Relaxed structures: P2/c ScNbO4(010) on Ibam Ba2ZnSb2(010)

2 cells of ScNbO4(010) on 1 of Ba2ZnSb2(010), with [101] along [001]; the film is strained by +4.1% and −1.6% in the plane and −1.8% along its normal. The learned potential PET-MAD placed the film on the substrate, for up to three pairs of terminations. DFT then relaxed up to 6 Å on each side of the interface, with the rest of the substrate held and the rest of the film rigid, and the same atoms of each slab alone.

The interface (16 Ba, 16 Nb, 64 O, 16 Sb, 16 Sc and 8 Zn atoms), relaxed in r2SCAN+rVV10:
136
Lattice="6.9684 0 0 0 7.2047 0 0 0 61.44" pbc="T T F"
Ba 3.49 1.533 6.532
Ba 0.003 5.69 6.53
Sb 0.005 2.134 6.877
Sb 3.488 5.096 6.876
Zn 1.747 3.612 8.447
Zn 5.229 3.614 8.448
Sb 3.49 2.128 9.965
Sb 0.005 5.089 9.966
Ba 0.007 1.453 10.375
Ba 3.486 5.762 10.379
Ba 3.484 2.139 13.546
Ba 0 5.066 13.546
Sb 0 1.48 13.92
Sb 3.484 5.725 13.92
Zn 1.742 0 15.485
Zn 5.226 0 15.485
Sb 3.484 1.48 17.05
Sb 0 5.725 17.05
Ba 0 2.139 17.424
Ba 3.484 5.066 17.424
Ba 3.484 1.464 20.633
Ba 0 5.741 20.633
Sb 0 2.123 21.007
Sb 3.484 5.082 21.007
Zn 1.742 3.602 22.572
Zn 5.226 3.602 22.572
Sb 3.484 2.123 24.137
Sb 0 5.082 24.137
Ba 0 1.464 24.511
Ba 3.484 5.741 24.511
Ba 3.486 2.12 27.722
Ba 0.003 5.07 27.721
Sb 0.005 1.452 28.072
Sb 3.484 5.737 28.071
Zn 5.229 7.196 29.64
Zn 1.745 7.196 29.66
Sb 3.49 1.462 31.2
Sb 0 5.725 31.2
Ba 6.965 2.089 31.563
Ba 3.493 5.098 31.562
O 1.424 1.683 33.885
O 5.525 2.057 33.896
O 4.934 5.128 33.896
O 2.067 5.502 33.884
Sc 3.481 1.743 34.324
Sc 0.01 5.441 34.324
Nb 6.958 1.826 35.058
Nb 3.502 5.359 35.058
O 3.789 0.1 35.452
O 3.199 3.436 35.476
O 0.293 3.748 35.476
O 6.671 7.084 35.452
O 1.403 1.712 36.684
O 5.562 1.872 36.691
O 4.899 5.313 36.69
O 2.09 5.472 36.684
Nb 1.747 3.592 37.139
Nb 5.231 7.194 37.137
Sc 5.231 3.593 37.805
Sc 1.747 7.195 37.8
O 3.76 0.368 38.246
O 6.702 6.815 38.246
O 3.216 3.212 38.255
O 0.278 3.971 38.256
O 1.48 1.403 39.478
O 5.5 2.176 39.475
O 4.965 5.005 39.478
O 2.015 5.778 39.475
Sc 3.489 1.79 39.932
Sc 0.005 5.392 39.932
Nb 0.003 1.791 40.589
Nb 3.488 5.393 40.589
O 3.808 0.075 41.075
O 3.172 3.506 41.074
O 0.324 3.677 41.075
O 6.656 7.109 41.074
O 1.429 1.705 42.223
O 5.549 1.877 42.22
O 4.914 5.307 42.223
O 2.065 5.479 42.22
Nb 1.746 3.592 42.708
Nb 5.23 7.195 42.708
Sc 5.229 3.593 43.363
Sc 1.744 7.196 43.363
O 3.756 0.376 43.82
O 3.222 3.204 43.82
O 0.272 3.978 43.82
O 6.706 6.807 43.82
O 1.48 1.403 45.046
O 5.5 2.176 45.043
O 4.965 5.005 45.046
O 2.015 5.778 45.043
Sc 3.489 1.79 45.5
Sc 0.005 5.392 45.5
Nb 0.003 1.791 46.157
Nb 3.488 5.393 46.157
O 3.808 0.075 46.643
O 3.172 3.506 46.642
O 0.324 3.677 46.643
O 6.656 7.109 46.642
O 1.429 1.705 47.791
O 5.549 1.877 47.788
O 4.914 5.307 47.791
O 2.065 5.479 47.788
Nb 1.746 3.592 48.276
Nb 5.23 7.195 48.276
Sc 5.229 3.593 48.931
Sc 1.744 7.196 48.931
O 3.756 0.376 49.388
O 3.222 3.204 49.388
O 0.272 3.978 49.388
O 6.706 6.807 49.388
O 1.483 1.424 50.578
O 5.495 2.154 50.574
O 4.967 5.026 50.578
O 2.01 5.756 50.574
Sc 3.49 1.79 51.078
Sc 0.006 5.392 51.078
Nb 0.003 1.789 51.675
Nb 3.487 5.392 51.675
O 3.736 0.057 52.214
O 3.232 3.525 52.216
O 0.252 3.659 52.214
O 6.716 7.127 52.216
O 1.492 1.731 53.315
O 5.464 1.847 53.305
O 4.976 5.334 53.315
O 1.98 5.45 53.305
Nb 1.734 3.593 53.917
Nb 5.219 7.195 53.917
Sc 5.216 3.589 54.208
Sc 1.732 7.191 54.208
O 3.675 0.118 54.937
O 3.28 3.467 54.94
O 0.19 3.72 54.937
O 6.764 7.069 54.94

The strained slab of P2/c ScNbO4(010) alone (16 Nb, 64 O and 16 Sc atoms), relaxed in r2SCAN+rVV10:
96
Lattice="6.9684 0 0 0 7.2047 0 0 0 34.56" pbc="T T F"
O 5.629 1.969 6.748
O 4.816 5.225 6.746
O 1.756 1.666 6.856
O 1.721 5.524 6.858
Sc 3.779 1.851 7.602
Sc 6.662 5.334 7.605
Nb 0.196 1.773 7.796
Nb 3.28 5.418 7.795
O 3.716 0.035 8.413
O 6.732 7.153 8.407
O 0.29 3.631 8.456
O 3.193 3.557 8.451
O 5.343 1.872 9.429
O 5.119 5.312 9.427
O 1.44 1.714 9.586
O 2.049 5.469 9.587
Nb 5.232 7.195 10.016
Nb 1.748 3.591 10.074
Sc 5.234 3.593 10.635
Sc 1.749 7.196 10.68
O 3.769 0.329 11.149
O 6.697 6.855 11.146
O 3.24 3.215 11.161
O 0.259 3.967 11.165
O 1.484 1.404 12.348
O 5.503 2.177 12.345
O 4.968 5.006 12.348
O 2.019 5.779 12.345
Sc 3.493 1.79 12.802
Sc 0.009 5.393 12.802
Nb 0.007 1.791 13.459
Nb 3.491 5.394 13.459
O 3.812 0.076 13.945
O 3.176 3.507 13.944
O 0.328 3.678 13.945
O 6.66 7.11 13.944
O 1.433 1.706 15.093
O 5.553 1.878 15.09
O 4.917 5.308 15.093
O 2.069 5.48 15.09
Nb 1.749 3.593 15.579
Nb 5.234 7.195 15.579
Sc 5.232 3.594 16.233
Sc 1.748 7.196 16.233
O 3.759 0.377 16.69
O 3.225 3.205 16.69
O 0.275 3.979 16.69
O 6.709 6.807 16.69
O 1.484 1.404 17.916
O 5.503 2.177 17.913
O 4.968 5.006 17.916
O 2.019 5.779 17.913
Sc 3.493 1.79 18.37
Sc 0.009 5.393 18.37
Nb 0.007 1.791 19.027
Nb 3.491 5.394 19.027
O 3.812 0.076 19.513
O 3.176 3.507 19.512
O 0.328 3.678 19.513
O 6.66 7.11 19.512
O 1.433 1.706 20.661
O 5.553 1.878 20.658
O 4.917 5.308 20.661
O 2.069 5.48 20.658
Nb 1.749 3.593 21.147
Nb 5.234 7.195 21.147
Sc 5.232 3.594 21.802
Sc 1.748 7.196 21.802
O 3.759 0.377 22.258
O 3.225 3.205 22.258
O 0.275 3.979 22.258
O 6.709 6.807 22.258
O 1.486 1.425 23.449
O 5.498 2.154 23.444
O 4.97 5.027 23.449
O 2.014 5.756 23.444
Sc 3.493 1.79 23.948
Sc 0.009 5.393 23.948
Nb 0.006 1.79 24.546
Nb 3.49 5.392 24.546
O 3.739 0.058 25.084
O 3.236 3.526 25.087
O 0.255 3.66 25.084
O 6.72 7.128 25.087
O 1.495 1.732 26.185
O 5.468 1.848 26.175
O 4.979 5.334 26.185
O 1.984 5.451 26.175
Nb 1.738 3.593 26.787
Nb 5.222 7.196 26.787
Sc 5.22 3.589 27.078
Sc 1.736 7.192 27.078
O 3.678 0.119 27.808
O 3.283 3.468 27.81
O 0.194 3.721 27.808
O 6.767 7.07 27.81
